La2Rh4Si4ON (P4/nmm)

La2Rh4Si4ON was derived from LaRh2Si2N (I4/mmm; itself a constructed crystal) by making a 2 + 2 superlattice of N and O (001) planes (on the ordered crystal's own axes).

Method
Structure relaxed by r2SCAN in the program VASP. Relaxed separately: the machine-learned potential SevenNet-l3i5.

Computing times, on virtual CPUs of a shared Intel Xeon server
Method | k-points | One run
r2SCAN (VASP) | 8×8×2 | not given
SevenNet-l3i5 | n/a | 1.5 s on 1 CPU
PBEsol+DMFT (w2dynamics) | 8×8×2 | 14 min on 16 CPUs
One run is the wall time to compute the 24-atom cell from scratch, at fixed geometry with those k-points, plus any analysis of its bands, orbitals and charges, which differs between methods. DMFT's k-points and times are for primitive cells, which can have fewer atoms, and one run covers its bands and all the iterations of its loop.

The density of states is a broadened average over interpolated bands, and can be 20% or more from the value at the Fermi level itself. The k-mesh alone can make changes of about 3% in the density of states, so its trend here is hardly resolved.

Structure
The crystal is tetragonal (P4/nmm). Its primitive cell in POSCAR format:
La2Rh4Si4ON
1.0
4.047 0 0
0 4.047 0
0 0 23.3423
O N Si Rh La
2 2 8 8 4
Direct
0.5 0.5 0
0 0 0.25
0.5 0.5 0.4997
0 0 0.7503
0 0 0.175
0 0 0.6763
0.5 0.5 0.4258
0.5 0.5 0.9251
0.5 0.5 0.075
0.5 0.5 0.5737
0 0 0.3249
0 0 0.8242
0.5 0 0.125
0.5 0 0.625
0 0.5 0.3734
0 0.5 0.8766
0 0.5 0.125
0 0.5 0.625
0.5 0 0.3734
0.5 0 0.8766
0 0 0.0017
0 0 0.4999
0.5 0.5 0.2483
0.5 0.5 0.7501

Properties
Formation energy (eV/atom): r2SCAN gives −1.432, SevenNet-l3i5 gives −1.185
Volume per atom (Å³): r2SCAN gives 15.93, SevenNet-l3i5 gives 16.50
Density of states within 0.4 eV of E_F (states/eV per atom): r2SCAN gives 0.37

It has no band gap in r2SCAN, and the states at the Fermi level are mainly Rh d and La d. TM in the program VASP has no result, as it failed a test of convergence. Dynamical mean-field theory (PBEsol+DMFT in w2dynamics; U = 4.5 eV and J = 0.67 eV on Rh d; a static U of 6 eV on N p and 8 eV on O p; no 4f states) describes the paramagnet at 600 K. Such results depend on U and J, and some true Mott insulators stay metals. The paramagnet is a Fermi liquid. It has a mass enhancement of 1.0 and no large unscreened d moment.

Stability
At 0 K, SevenNet-l3i5 finds it unstable, with imaginary vibration at the zone centre (down to 185i cm⁻¹).